Relaxed point defects in Ba2YCu3O7 (Pmmm)

Each is one defect in a periodic cell, named by the atoms that it adds and removes. Nearby atoms may have rearranged, and its site needn't be the most stable one. Unless it was free, the lattice is the bulk crystal's, which may come from another functional.

One interstitial O atom (Ba8Cu12O29Y4, net moment 0.3 μB), relaxed in r2SCAN with the lattice free:
53
Lattice="-7.6922 0 0 0 -3.8642 -11.5867 0 -15.4569 -23.1734" pbc="T T T"
O -5.822 -17.387 -30.821
O -1.868 -17.387 -30.826
Cu -5.748 -17.387 -28.976
Cu -1.941 -17.387 -28.976
O -5.605 -15.499 -28.976
O -2.081 -15.503 -28.976
Ba -3.843 -15.486 -26.86
Ba -7.691 -15.405 -26.942
Cu -5.761 -13.523 -24.923
Cu -1.924 -13.523 -24.878
O -5.768 -15.464 -24.598
O -1.918 -15.451 -24.598
O -3.835 -13.523 -24.586
O -0.005 -13.523 -24.635
Y -7.687 -15.455 -23.182
Y -3.844 -15.455 -23.182
O -7.686 -13.523 -21.795
O -3.846 -13.523 -21.756
O -5.768 -11.6 -21.766
O -1.918 -11.587 -21.767
Cu -5.777 -13.523 -21.495
Cu -1.907 -13.523 -21.468
Ba -3.843 -11.622 -19.505
Ba -7.691 -11.54 -19.423
O -5.666 -9.659 -19.264
O -2.027 -9.659 -19.251
O -7.691 -9.659 -17.389
Cu -5.798 -9.659 -17.389
Cu -1.89 -9.659 -17.389
O -5.666 -9.659 -15.514
O -2.027 -9.659 -15.527
Ba -7.691 -7.778 -15.355
Ba -3.843 -7.696 -15.273
Cu -5.777 -5.795 -13.283
Cu -1.907 -5.795 -13.31
O -5.768 -7.718 -13.012
O -1.918 -7.731 -13.011
O -7.686 -5.795 -12.983
O -3.846 -5.795 -13.023
Y -7.687 -7.727 -11.596
Y -3.844 -7.727 -11.596
O -3.835 -5.795 -10.192
O -5.768 -3.854 -10.18
O -1.918 -3.866 -10.18
O -0.005 -5.795 -10.143
Cu -5.761 -5.795 -9.856
Cu -1.924 -5.795 -9.901
Ba -3.843 -3.832 -7.918
Ba -7.691 -3.913 -7.836
O -5.605 -3.818 -5.802
O -2.081 -3.815 -5.802
O -5.822 -1.93 -3.957
O -1.868 -1.93 -3.952

One O vacancy (Ba16Cu24O55Y8), relaxed in r2SCAN:
103
Lattice="7.6392 -7.7368 0 11.4588 3.8684 0 19.0981 15.4736 11.638" pbc="T T T"
Y 3.82 -3.868 0
Y 7.642 -3.867 0
Y 11.457 -3.864 0.003
Y 15.276 -3.866 0.019
Y 0 0 0
Y 11.456 -0.002 0
O 9.551 -3.876 1.438
O 13.366 -3.869 1.427
O 7.643 -1.937 1.422
O 11.458 -1.933 1.416
O 15.275 -1.93 1.425
O 19.096 -1.936 1.425
O 5.729 -0.003 1.421
O 9.549 0.001 1.416
O 13.367 0.008 1.433
O 17.189 0 1.42
O 3.823 1.93 1.417
O 7.639 1.934 1.42
O 11.456 1.937 1.42
O 15.282 1.934 1.419
O 9.55 3.87 1.438
O 13.371 3.868 1.4
Cu 9.551 -1.935 1.685
Cu 13.365 -1.932 1.687
Cu 17.183 -1.928 1.679
Cu 5.732 1.935 1.669
Cu 9.545 1.931 1.672
Cu 13.369 1.94 1.658
Cu 17.194 1.929 1.673
Cu 13.371 5.796 1.659
Ba 11.391 3.876 3.627
Ba 15.347 3.861 3.619
Ba 11.46 0.006 3.691
Ba 15.275 -0.006 3.694
Ba 19.103 0.006 3.694
Ba 7.624 3.863 3.702
Ba 19.112 3.873 3.695
Ba 15.278 7.73 3.691
O 17.205 1.918 3.964
O 24.812 1.903 3.963
O 21.024 1.967 3.963
O 13.368 2.069 4.041
O 13.371 5.666 4.043
O 9.533 5.819 3.966
O 17.192 5.789 3.966
O 21.004 5.814 3.967
Cu 17.184 1.924 5.818
Cu 21.021 1.989 5.819
O 17.116 3.838 5.819
O 24.836 3.758 5.82
O 21.02 3.927 5.819
Cu 24.826 5.652 5.818
Cu 17.176 5.781 5.818
Cu 21.02 5.824 5.82
Cu 13.371 5.952 5.819
O 9.549 7.737 5.819
O 17.176 7.678 5.819
O 13.361 7.847 5.819
O 21.081 7.767 5.819
Cu 17.175 9.616 5.819
Cu 21.012 9.68 5.82
O 24.825 5.939 7.594
O 24.828 9.535 7.596
O 17.192 5.791 7.671
O 21.004 5.816 7.672
O 28.663 5.786 7.672
O 17.172 9.637 7.675
O 13.385 9.702 7.674
O 20.992 9.686 7.674
Ba 22.918 3.875 7.947
Ba 19.084 7.732 7.943
Ba 30.572 7.742 7.936
Ba 19.093 11.598 7.944
Ba 22.921 11.611 7.944
Ba 26.736 11.599 7.947
Ba 22.85 7.744 8.019
Ba 26.805 7.729 8.011
Cu 24.826 5.809 9.98
Cu 21.002 9.676 9.964
Cu 24.827 9.665 9.98
Cu 28.651 9.674 9.966
Cu 32.464 9.67 9.968
Cu 21.013 13.533 9.958
Cu 24.831 13.537 9.95
Cu 28.645 13.539 9.952
O 24.825 7.737 10.238
O 28.647 7.734 10.2
O 22.914 9.671 10.218
O 26.74 9.668 10.218
O 30.558 9.671 10.218
O 34.373 9.675 10.221
O 21.007 11.605 10.218
O 24.829 11.597 10.204
O 28.648 11.604 10.222
O 32.467 11.608 10.217
O 19.1 13.541 10.213
O 22.921 13.535 10.213
O 26.738 13.538 10.222
O 30.553 13.542 10.215
O 24.83 15.474 10.211
O 28.646 15.481 10.2
Y 22.92 15.471 11.619
Y 26.739 15.469 11.635
